Relaxed structures: R-3m PtCoO2(01-12) on F-43m GaN(110)

5 cells of PtCoO2(01-12) on 6 of GaN(110), with [01-1-1] along [1-10]; the film is strained by +3.3% and −4.2% in the plane and +0.4% along its normal. The learned potential PET-MAD placed the film on the substrate, for up to three pairs of terminations. DFT then relaxed up to 6 Å on each side of the interface, with the rest of the substrate held and the rest of the film rigid, and the same atoms of each slab alone.

The strained slab of R-3m PtCoO2(01-12) alone (25 Co, 50 O and 25 Pt atoms), relaxed in r2SCAN+rVV10:
100
Lattice="6.359 0 0 0 13.4896 0 0 0 24" pbc="T T F"
O 6.308 1.55 6.836
O 6.308 4.248 6.836
O 6.308 6.946 6.836
O 6.308 9.644 6.836
O 6.308 12.342 6.836
Co 5.18 0.202 7.334
Co 5.18 2.899 7.334
Co 5.18 5.597 7.334
Co 5.18 8.295 7.334
Co 5.18 10.993 7.334
Pt 1.858 1.551 7.365
Pt 1.858 4.249 7.365
Pt 1.858 6.947 7.365
Pt 1.858 9.645 7.364
Pt 1.858 12.343 7.365
O 3.873 1.55 7.782
O 3.873 4.248 7.782
O 3.873 6.946 7.782
O 3.873 9.644 7.782
O 3.873 12.342 7.782
O 5.544 0.202 9.152
O 5.545 2.9 9.152
O 5.544 5.598 9.152
O 5.545 8.295 9.152
O 5.544 10.993 9.152
Co 4.322 1.551 9.63
Co 4.322 4.248 9.63
Co 4.322 6.947 9.63
Co 4.322 9.644 9.63
Co 4.322 12.342 9.63
Pt 1.143 0.202 9.675
Pt 1.143 2.9 9.675
Pt 1.143 5.598 9.675
Pt 1.143 8.296 9.675
Pt 1.143 10.994 9.675
O 3.104 0.202 10.167
O 3.104 2.9 10.167
O 3.104 5.597 10.167
O 3.104 8.295 10.167
O 3.104 10.993 10.167
O 4.803 1.551 11.481
O 4.803 4.249 11.481
O 4.803 6.947 11.481
O 4.803 9.645 11.481
O 4.803 12.343 11.481
Co 3.586 0.202 12
Pt 0.406 1.551 11.998
Co 3.586 2.9 12
Pt 0.406 4.249 11.998
Co 3.586 5.598 12
Pt 0.406 6.947 11.998
Co 3.586 8.296 12
Pt 0.406 9.645 11.998
Co 3.586 10.994 12
Pt 0.406 12.343 11.998
O 2.378 1.55 12.523
O 2.378 4.248 12.523
O 2.378 6.946 12.523
O 2.378 9.644 12.523
O 2.378 12.342 12.523
O 4.07 0.2 13.822
O 4.07 2.898 13.822
O 4.07 5.596 13.822
O 4.07 8.294 13.822
O 4.07 10.992 13.822
Pt 6.039 0.2 14.303
Pt 6.039 2.898 14.303
Pt 6.039 5.596 14.303
Pt 6.039 8.294 14.303
Pt 6.039 10.992 14.303
Co 2.866 1.548 14.361
Co 2.866 4.246 14.361
Co 2.866 6.944 14.361
Co 2.866 9.642 14.361
Co 2.866 12.34 14.361
O 1.655 0.199 14.852
O 1.655 2.897 14.852
O 1.655 5.595 14.852
O 1.655 8.293 14.852
O 1.655 10.991 14.852
O 3.32 1.548 16.229
O 3.32 4.247 16.229
O 3.32 6.944 16.229
O 3.32 9.642 16.229
O 3.32 12.34 16.229
Pt 5.324 1.55 16.624
Pt 5.324 4.248 16.624
Pt 5.324 6.946 16.624
Pt 5.324 9.644 16.624
Pt 5.324 12.342 16.624
Co 2.009 0.199 16.661
Co 2.009 2.896 16.661
Co 2.009 5.594 16.661
Co 2.009 8.292 16.661
Co 2.009 10.99 16.661
O 0.873 1.547 17.155
O 0.873 4.245 17.155
O 0.873 6.943 17.155
O 0.873 9.641 17.155
O 0.873 12.339 17.155
